Relaxed structures from a DFT study of Mg on Mo's site at the top of the slip by 1/2[1-11] on (110) in Mo (Im-3m)

They can include metastable forms and reference structures, such as a clean host or a free molecule. Learned potentials proposed many of the starting structures, and made any amorphous part.

A guest at one site (MgMo119), relaxed in r2SCAN with the slip held:
120
Lattice="7.2765 -5.1453 0 1.8191 10.2905 0 0.4548 -1.2863 22.4573" pbc="T T T"
Mo 5.457 -3.859 1.025
Mo 1.818 -1.285 1.024
Mo 4.548 -1.287 1.026
Mo 7.277 -1.287 1.023
Mo 0.909 1.286 1.027
Mo 3.639 1.287 1.025
Mo 6.367 1.286 1.029
Mo 2.728 3.859 1.024
Mo 5.458 3.859 1.021
Mo 8.186 3.859 1.024
Mo 1.819 6.432 1.021
Mo 4.548 6.431 1.03
Mo 3.639 -2.571 3.25
Mo 5.458 -0.001 3.25
Mo 7.275 2.572 3.248
Mo 3.639 5.147 3.25
Mo 7.279 -5.146 3.254
Mo 6.365 -2.572 3.254
Mo 2.731 -0.002 3.254
Mo 8.188 -0.002 3.256
Mo 1.817 2.573 3.254
Mo 4.544 2.573 3.255
Mo 6.371 5.143 3.256
Mo 2.726 7.72 3.257
Mo 5.456 -3.856 5.477
Mo 1.828 -1.291 5.479
Mo 4.548 -1.286 5.497
Mo 7.268 -1.283 5.479
Mo 0.909 1.287 5.473
Mo 3.64 1.283 5.476
Mo 6.366 1.291 5.478
Mo 2.725 3.857 5.485
Mo 5.457 3.858 5.486
Mo 8.19 3.86 5.485
Mo 1.819 6.432 5.481
Mo 4.549 6.428 5.478
Mo 7.267 -5.171 7.676
Mo 3.653 -2.581 7.694
Mo 6.389 -2.593 7.729
Mo 2.708 0.021 7.727
Mo 5.444 0.007 7.693
Mo 8.173 0.009 7.701
Mo 1.828 2.597 7.676
Mo 4.55 2.572 7.702
Mo 7.275 2.563 7.703
Mo 6.363 5.147 7.701
Mo 3.64 5.155 7.703
Mo 2.741 7.708 7.702
Mo 1.857 -1.378 9.914
Mo 4.549 -1.283 9.9
Mo 7.238 -1.195 9.916
Mg 0.911 1.287 9.928
Mo 6.381 1.31 9.929
Mo 2.701 3.849 9.918
Mo 5.457 3.859 9.915
Mo 8.211 3.87 9.918
Mo 1.82 6.43 9.947
Mo 4.534 6.409 9.93
Mo 5.412 -3.863 9.976
Mo 3.684 1.287 9.972
Mo 6.803 -3.831 12.348
Mo 3.181 -1.257 12.341
Mo 5.914 -1.314 12.343
Mo 2.291 1.264 12.347
Mo 4.1 3.852 12.343
Mo 6.818 3.861 12.346
Mo 5.019 1.295 12.381
Mo 7.721 1.259 12.366
Mo 1.384 3.867 12.355
Mo 5.898 6.42 12.381
Mo 3.193 6.458 12.365
Mo 2.253 8.998 12.354
Mo 5.001 -2.57 14.572
Mo 7.729 -2.575 14.57
Mo 1.366 0.002 14.572
Mo 4.094 -0.002 14.57
Mo 6.828 -0.005 14.585
Mo 3.181 2.577 14.576
Mo 5.914 2.576 14.579
Mo 8.637 2.574 14.574
Mo 2.279 5.142 14.573
Mo 5 5.142 14.58
Mo 7.733 5.141 14.575
Mo 4.088 7.724 14.582
Mo 6.822 -3.856 16.795
Mo 3.185 -1.285 16.798
Mo 5.909 -1.288 16.796
Mo 2.273 1.284 16.793
Mo 5.002 1.287 16.798
Mo 7.732 1.283 16.796
Mo 1.368 3.857 16.798
Mo 4.093 3.859 16.798
Mo 6.824 3.859 16.799
Mo 3.182 6.434 16.797
Mo 5.912 6.431 16.796
Mo 2.271 9.007 16.797
Mo 5.004 -2.573 19.027
Mo 7.732 -2.573 19.024
Mo 1.364 0 19.026
Mo 4.092 0 19.026
Mo 6.823 -0.001 19.025
Mo 3.185 2.574 19.029
Mo 5.912 2.572 19.025
Mo 8.641 2.571 19.029
Mo 2.274 5.146 19.027
Mo 5.003 5.146 19.027
Mo 7.73 5.146 19.026
Mo 4.091 7.718 19.024
Mo 6.822 -3.859 21.254
Mo 3.183 -1.287 21.255
Mo 5.912 -1.286 21.252
Mo 2.274 1.286 21.253
Mo 5.005 1.286 21.255
Mo 7.731 1.287 21.252
Mo 1.364 3.859 21.254
Mo 4.093 3.858 21.253
Mo 6.82 3.858 21.255
Mo 3.186 6.431 21.256
Mo 5.911 6.432 21.253
Mo 2.274 9.005 21.252

A guest at one site (MgMo119), relaxed in r2SCAN with the slip held:
120
Lattice="7.2765 -5.1453 0 1.8191 10.2905 0 0.4548 -1.2863 22.4573" pbc="T T T"
Mo 5.455 -3.858 1.026
Mo 1.822 -1.287 1.025
Mo 4.547 -1.289 1.022
Mo 7.28 -1.29 1.027
Mo 0.909 1.286 1.027
Mo 3.635 1.289 1.027
Mo 6.365 1.284 1.021
Mo 2.73 3.861 1.02
Mo 5.461 3.857 1.027
Mo 8.186 3.86 1.026
Mo 1.816 6.436 1.028
Mo 4.548 6.433 1.021
Mo 7.277 -5.146 3.246
Mo 6.362 -2.57 3.246
Mo 2.732 -0.005 3.245
Mo 6.363 5.149 3.246
Mo 2.733 7.715 3.246
Mo 3.638 -2.572 3.265
Mo 5.46 0.002 3.25
Mo 8.185 0 3.257
Mo 1.818 2.57 3.26
Mo 4.547 2.573 3.256
Mo 7.277 2.576 3.259
Mo 3.637 5.144 3.25
Mo 0.927 1.309 5.44
Mo 8.17 3.836 5.442
Mo 5.475 -3.872 5.504
Mo 1.802 -1.274 5.505
Mo 4.545 -1.289 5.469
Mo 7.27 -1.278 5.48
Mo 3.649 1.282 5.479
Mo 6.361 1.277 5.483
Mo 2.735 3.869 5.483
Mo 5.446 3.864 5.48
Mo 1.826 6.423 5.479
Mo 4.55 6.435 5.47
Mg 7.277 -5.145 7.707
Mo 3.638 -2.574 7.702
Mo 6.343 -2.523 7.705
Mo 2.775 -0.001 7.707
Mo 5.46 0.001 7.704
Mo 8.186 0 7.706
Mo 1.805 2.558 7.697
Mo 4.548 2.573 7.702
Mo 7.291 2.587 7.695
Mo 3.635 5.143 7.706
Mo 6.322 5.147 7.706
Mo 2.751 7.669 7.706
Mo 5.483 -3.883 9.884
Mo 1.791 -1.266 9.885
Mo 7.274 -1.279 9.923
Mo 3.651 1.276 9.919
Mo 6.354 1.284 9.919
Mo 2.744 3.864 9.923
Mo 5.444 3.865 9.923
Mo 1.82 6.424 9.922
Mo 4.536 -1.295 9.952
Mo 0.917 1.332 9.985
Mo 8.181 3.82 9.987
Mo 4.56 6.438 9.952
Mo 3.171 -1.294 12.345
Mo 4.999 1.28 12.35
Mo 7.737 1.29 12.343
Mo 1.358 3.853 12.343
Mo 5.927 6.442 12.347
Mo 6.813 -3.866 12.365
Mo 5.915 -1.275 12.364
Mo 2.274 1.296 12.367
Mo 6.822 3.847 12.368
Mo 4.098 3.866 12.355
Mo 3.18 6.422 12.361
Mo 2.279 9.01 12.37
Mo 5 -2.572 14.573
Mo 7.731 -2.573 14.579
Mo 1.367 -0.003 14.577
Mo 4.093 0.001 14.577
Mo 6.824 0 14.574
Mo 3.182 2.572 14.574
Mo 5.914 2.572 14.576
Mo 8.644 2.573 14.578
Mo 2.271 5.145 14.576
Mo 5.001 5.144 14.575
Mo 7.729 5.15 14.581
Mo 4.096 7.716 14.576
Mo 6.821 -3.86 16.797
Mo 3.183 -1.287 16.796
Mo 5.913 -1.285 16.798
Mo 2.275 1.288 16.8
Mo 5.002 1.286 16.796
Mo 7.731 1.286 16.8
Mo 1.365 3.858 16.797
Mo 4.095 3.859 16.798
Mo 6.82 3.858 16.796
Mo 3.183 6.431 16.796
Mo 5.912 6.434 16.799
Mo 2.275 9.005 16.799
Mo 5.003 -2.573 19.025
Mo 7.731 -2.57 19.029
Mo 1.364 -0.002 19.026
Mo 4.095 0.001 19.028
Mo 6.822 0 19.024
Mo 3.183 2.571 19.025
Mo 5.911 2.574 19.03
Mo 8.639 2.572 19.026
Mo 2.275 5.144 19.029
Mo 5.002 5.144 19.025
Mo 7.732 5.147 19.027
Mo 4.093 7.719 19.028
Mo 5.003 1.285 21.249
Mo 1.363 3.859 21.248
Mo 6.822 -3.86 21.253
Mo 3.183 -1.287 21.254
Mo 5.913 -1.286 21.258
Mo 2.275 1.287 21.252
Mo 7.732 1.286 21.253
Mo 4.093 3.86 21.259
Mo 6.82 3.858 21.253
Mo 3.182 6.431 21.252
Mo 5.913 6.433 21.254
Mo 2.274 9.006 21.255

A guest at one site (MgMo119), relaxed in r2SCAN with the slip held:
120
Lattice="7.2765 -5.1453 0 1.8191 10.2905 0 0.4548 -1.2863 22.4573" pbc="T T T"
Mo 5.453 -3.856 1.018
Mo 1.825 -1.288 1.018
Mo 4.547 -1.286 1.038
Mo 7.27 -1.284 1.018
Mo 0.911 1.286 1.017
Mo 3.642 1.282 1.018
Mo 6.369 1.288 1.023
Mo 2.727 3.855 1.032
Mo 5.457 3.859 1.027
Mo 8.188 3.863 1.032
Mo 1.819 6.432 1.029
Mo 4.547 6.429 1.024
Mo 7.258 -5.169 3.212
Mo 3.64 -2.569 3.24
Mo 5.456 -0.003 3.24
Mo 1.835 2.597 3.213
Mo 6.389 -2.587 3.274
Mo 2.708 0.014 3.275
Mo 8.181 0.008 3.254
Mo 4.557 2.569 3.253
Mo 7.267 2.563 3.256
Mo 6.358 5.148 3.253
Mo 3.647 5.156 3.256
Mo 2.735 7.71 3.253
Mo 5.407 -3.853 5.482
Mo 1.84 -1.331 5.483
Mo 4.549 -1.286 5.482
Mo 7.255 -1.242 5.485
Mg 0.909 1.287 5.481
Mo 3.688 1.28 5.481
Mo 6.369 1.289 5.481
Mo 2.717 3.842 5.481
Mo 5.457 3.859 5.485
Mo 8.198 3.876 5.481
Mo 1.819 6.432 5.48
Mo 4.545 6.43 5.481
Mo 3.638 -2.57 7.721
Mo 6.388 -2.592 7.683
Mo 2.708 0.019 7.683
Mo 5.456 -0.002 7.72
Mo 8.179 0.006 7.703
Mo 4.562 2.568 7.704
Mo 7.271 2.564 7.7
Mo 3.643 5.154 7.701
Mo 6.353 5.151 7.703
Mo 2.736 7.71 7.703
Mo 7.261 -5.162 7.751
Mo 1.835 2.59 7.751
Mo 5.45 -3.853 9.947
Mo 1.826 -1.282 9.935
Mo 4.549 -1.288 9.899
Mo 7.269 -1.29 9.935
Mo 0.91 1.284 9.947
Mo 3.647 1.279 9.948
Mo 6.371 1.283 9.93
Mo 2.73 3.857 9.904
Mo 5.456 3.86 9.913
Mo 8.184 3.864 9.902
Mo 1.818 6.433 9.919
Mo 4.544 6.435 9.931
Mo 4.092 3.85 12.341
Mo 1.364 3.861 12.346
Mo 6.826 3.866 12.342
Mo 2.275 9.003 12.345
Mo 6.82 -3.857 12.37
Mo 3.19 -1.281 12.357
Mo 5.903 -1.291 12.355
Mo 2.275 1.288 12.365
Mo 5.006 1.293 12.369
Mo 7.73 1.282 12.354
Mo 3.184 6.434 12.355
Mo 5.908 6.424 12.368
Mo 5.002 -2.571 14.579
Mo 7.732 -2.573 14.575
Mo 1.365 0 14.578
Mo 4.093 -0.002 14.577
Mo 6.824 -0.004 14.577
Mo 3.182 2.576 14.579
Mo 5.913 2.573 14.572
Mo 8.638 2.573 14.574
Mo 2.276 5.144 14.572
Mo 5.003 5.146 14.575
Mo 7.733 5.143 14.574
Mo 4.09 7.721 14.573
Mo 6.821 -3.859 16.798
Mo 3.183 -1.286 16.799
Mo 5.913 -1.286 16.796
Mo 2.274 1.286 16.798
Mo 5.006 1.287 16.798
Mo 7.732 1.287 16.793
Mo 1.364 3.861 16.8
Mo 4.093 3.857 16.793
Mo 6.82 3.86 16.799
Mo 3.184 6.431 16.798
Mo 5.91 6.431 16.795
Mo 2.274 9.004 16.795
Mo 5.003 -2.572 19.028
Mo 7.732 -2.572 19.027
Mo 1.364 0 19.027
Mo 4.093 0 19.027
Mo 6.822 0 19.031
Mo 3.185 2.572 19.025
Mo 5.912 2.573 19.021
Mo 8.641 2.573 19.026
Mo 2.274 5.146 19.02
Mo 5.002 5.146 19.031
Mo 7.731 5.144 19.025
Mo 4.092 7.718 19.026
Mo 5.911 -1.289 21.249
Mo 7.73 1.284 21.248
Mo 4.094 3.861 21.249
Mo 5.912 6.433 21.249
Mo 6.821 -3.858 21.255
Mo 3.186 -1.287 21.254
Mo 2.273 1.286 21.256
Mo 4.999 1.289 21.256
Mo 1.368 3.856 21.256
Mo 6.826 3.857 21.256
Mo 3.181 6.435 21.257
Mo 2.273 9.004 21.256

A guest at one site (MgMo119), relaxed in r2SCAN with the slip held:
120
Lattice="7.2765 -5.1453 0 1.8191 10.2905 0 0.4548 -1.2863 22.4573" pbc="T T T"
Mo 5.477 -3.873 1.047
Mo 1.799 -1.272 1.048
Mo 4.546 -1.29 1.012
Mo 7.271 -1.279 1.026
Mo 0.926 1.31 0.983
Mo 3.647 1.283 1.025
Mo 6.358 1.277 1.027
Mo 8.17 3.836 0.984
Mo 2.737 3.869 1.027
Mo 5.448 3.861 1.025
Mo 1.825 6.423 1.026
Mo 4.549 6.436 1.012
Mg 7.276 -5.145 3.256
Mo 3.638 -2.573 3.253
Mo 6.347 -2.529 3.254
Mo 2.779 -0.005 3.251
Mo 5.459 0.003 3.254
Mo 8.186 0 3.252
Mo 1.807 2.554 3.254
Mo 4.548 2.573 3.254
Mo 7.288 2.59 3.253
Mo 3.636 5.141 3.254
Mo 6.317 5.152 3.25
Mo 2.75 7.674 3.254
Mo 5.478 -3.873 5.46
Mo 1.799 -1.272 5.461
Mo 4.547 -1.29 5.496
Mo 7.27 -1.279 5.482
Mo 0.928 1.31 5.524
Mo 3.648 1.284 5.483
Mo 6.359 1.276 5.481
Mo 8.167 3.835 5.523
Mo 2.736 3.87 5.481
Mo 5.448 3.861 5.483
Mo 1.825 6.424 5.482
Mo 4.548 6.435 5.496
Mo 7.277 -5.145 7.712
Mo 3.638 -2.573 7.692
Mo 6.363 -2.57 7.714
Mo 2.734 -0.006 7.714
Mo 5.457 0.001 7.706
Mo 8.185 0.001 7.702
Mo 1.818 2.571 7.697
Mo 4.548 2.573 7.703
Mo 7.278 2.574 7.697
Mo 3.637 5.144 7.706
Mo 6.362 5.152 7.713
Mo 2.733 7.715 7.713
Mo 5.455 -3.857 9.922
Mo 1.82 -1.29 9.921
Mo 4.549 -1.29 9.935
Mo 7.282 -1.288 9.92
Mo 0.909 1.29 9.922
Mo 3.632 1.292 9.922
Mo 6.365 1.287 9.937
Mo 2.731 3.862 9.935
Mo 5.463 3.852 9.92
Mo 8.187 3.855 9.92
Mo 1.815 6.435 9.922
Mo 4.547 6.433 9.933
Mo 6.825 -3.86 12.351
Mo 3.18 -1.289 12.354
Mo 5.915 -1.283 12.354
Mo 2.278 1.284 12.358
Mo 5.004 1.277 12.356
Mo 7.732 1.288 12.364
Mo 1.365 3.853 12.358
Mo 4.093 3.865 12.359
Mo 6.817 3.862 12.351
Mo 3.18 6.429 12.352
Mo 5.914 6.437 12.355
Mo 2.271 9.007 12.353
Mo 5.004 -2.573 14.573
Mo 7.732 -2.571 14.578
Mo 1.364 -0.001 14.574
Mo 4.095 -0.001 14.578
Mo 6.823 0 14.573
Mo 3.184 2.571 14.573
Mo 5.91 2.575 14.58
Mo 8.638 2.573 14.573
Mo 2.275 5.145 14.579
Mo 5.002 5.145 14.573
Mo 7.731 5.147 14.575
Mo 4.092 7.718 14.576
Mo 6.822 -3.86 16.796
Mo 3.183 -1.286 16.796
Mo 5.913 -1.286 16.802
Mo 2.275 1.287 16.796
Mo 5.003 1.285 16.791
Mo 7.732 1.287 16.797
Mo 1.365 3.857 16.79
Mo 4.092 3.86 16.802
Mo 6.821 3.858 16.795
Mo 3.182 6.432 16.795
Mo 5.913 6.433 16.798
Mo 2.274 9.005 16.797
Mo 5.002 -2.575 19.022
Mo 7.734 -2.575 19.029
Mo 1.364 -0.001 19.028
Mo 4.09 0.002 19.029
Mo 6.82 -0.002 19.022
Mo 3.184 2.574 19.022
Mo 5.916 2.571 19.029
Mo 8.64 2.573 19.028
Mo 2.271 5.149 19.03
Mo 5.003 5.146 19.021
Mo 7.73 5.146 19.027
Mo 4.096 7.717 19.026
Mo 6.815 -3.857 21.247
Mo 3.188 -1.291 21.246
Mo 6.817 3.863 21.246
Mo 3.189 6.429 21.246
Mo 2.274 9.004 21.246
Mo 5.914 -1.284 21.253
Mo 2.272 1.284 21.26
Mo 5.002 1.287 21.257
Mo 7.734 1.288 21.26
Mo 1.364 3.859 21.257
Mo 4.091 3.858 21.253
Mo 5.912 6.432 21.266

A guest at one site (MgMo119), relaxed in r2SCAN with the slip held:
120
Lattice="7.2765 -5.1453 0 1.8191 10.2905 0 0.4548 -1.2863 22.4573" pbc="T T T"
Mo 5.407 -3.855 1.025
Mo 1.84 -1.33 1.025
Mo 4.548 -1.286 1.025
Mo 7.255 -1.242 1.026
Mg 0.91 1.287 1.022
Mo 3.688 1.282 1.024
Mo 6.368 1.289 1.025
Mo 2.717 3.842 1.026
Mo 5.457 3.858 1.026
Mo 8.2 3.875 1.025
Mo 1.819 6.431 1.024
Mo 4.547 6.429 1.025
Mo 6.388 -2.586 3.232
Mo 2.707 0.013 3.232
Mo 7.259 -5.169 3.293
Mo 3.64 -2.569 3.266
Mo 5.456 -0.003 3.266
Mo 8.18 0.008 3.253
Mo 1.837 2.596 3.292
Mo 4.557 2.57 3.254
Mo 7.269 2.562 3.251
Mo 6.358 5.148 3.254
Mo 3.646 5.156 3.251
Mo 2.735 7.709 3.252
Mo 5.454 -3.854 5.49
Mo 1.824 -1.288 5.49
Mo 4.548 -1.287 5.472
Mo 7.272 -1.283 5.491
Mo 0.909 1.286 5.491
Mo 3.642 1.282 5.49
Mo 6.368 1.289 5.485
Mo 2.726 3.856 5.476
Mo 5.458 3.859 5.48
Mo 8.189 3.861 5.475
Mo 1.819 6.432 5.481
Mo 4.547 6.428 5.485
Mo 7.277 -5.146 7.703
Mo 3.638 -2.57 7.709
Mo 6.365 -2.573 7.705
Mo 2.73 0 7.704
Mo 5.457 -0.001 7.71
Mo 8.189 -0.004 7.701
Mo 1.82 2.574 7.705
Mo 4.542 2.576 7.701
Mo 7.275 2.572 7.711
Mo 3.64 5.147 7.712
Mo 6.373 5.141 7.701
Mo 2.725 7.719 7.701
Mo 5.458 -3.857 9.922
Mo 1.819 -1.287 9.926
Mo 4.547 -1.287 9.922
Mo 7.279 -1.281 9.927
Mo 0.906 1.283 9.925
Mo 3.639 1.29 9.926
Mo 6.364 1.289 9.914
Mo 2.728 3.854 9.93
Mo 5.46 3.862 9.937
Mo 8.185 3.855 9.93
Mo 1.819 6.435 9.935
Mo 4.55 6.425 9.916
Mo 5.909 6.428 12.347
Mo 6.823 -3.858 12.354
Mo 3.184 -1.286 12.354
Mo 5.913 -1.288 12.352
Mo 2.275 1.288 12.354
Mo 5.006 1.286 12.353
Mo 7.734 1.282 12.351
Mo 1.363 3.86 12.362
Mo 4.09 3.859 12.356
Mo 6.822 3.86 12.365
Mo 3.182 6.433 12.361
Mo 2.273 9.007 12.355
Mo 5.003 -2.573 14.576
Mo 7.732 -2.573 14.575
Mo 1.364 0 14.575
Mo 4.093 0.001 14.572
Mo 6.82 0.001 14.58
Mo 3.183 2.572 14.574
Mo 5.913 2.572 14.569
Mo 8.641 2.572 14.577
Mo 2.274 5.146 14.569
Mo 5.002 5.145 14.582
Mo 7.73 5.145 14.573
Mo 4.094 7.718 14.573
Mo 6.82 -3.859 16.797
Mo 3.186 -1.286 16.797
Mo 5.911 -1.288 16.792
Mo 2.274 1.286 16.798
Mo 4.999 1.288 16.799
Mo 7.73 1.284 16.791
Mo 1.366 3.856 16.799
Mo 4.094 3.861 16.792
Mo 6.825 3.857 16.8
Mo 3.182 6.434 16.8
Mo 5.912 6.434 16.792
Mo 2.274 9.005 16.798
Mo 5.003 -2.573 19.038
Mo 7.725 -2.569 19.019
Mo 1.365 0 19.019
Mo 4.097 -0.005 19.018
Mo 6.824 0.003 19.026
Mo 3.179 2.57 19.032
Mo 5.912 2.572 19.029
Mo 8.645 2.576 19.033
Mo 2.274 5.145 19.03
Mo 5.001 5.142 19.026
Mo 7.727 5.15 19.019
Mo 4.098 7.715 19.02
Mo 5.911 -1.29 21.24
Mo 2.291 1.311 21.212
Mo 5.914 6.435 21.241
Mo 2.255 8.979 21.212
Mo 6.843 -3.872 21.275
Mo 3.164 -1.273 21.274
Mo 5.011 1.284 21.253
Mo 7.722 1.275 21.256
Mo 1.359 3.867 21.255
Mo 4.101 3.87 21.256
Mo 6.813 3.861 21.254
Mo 3.19 6.424 21.254
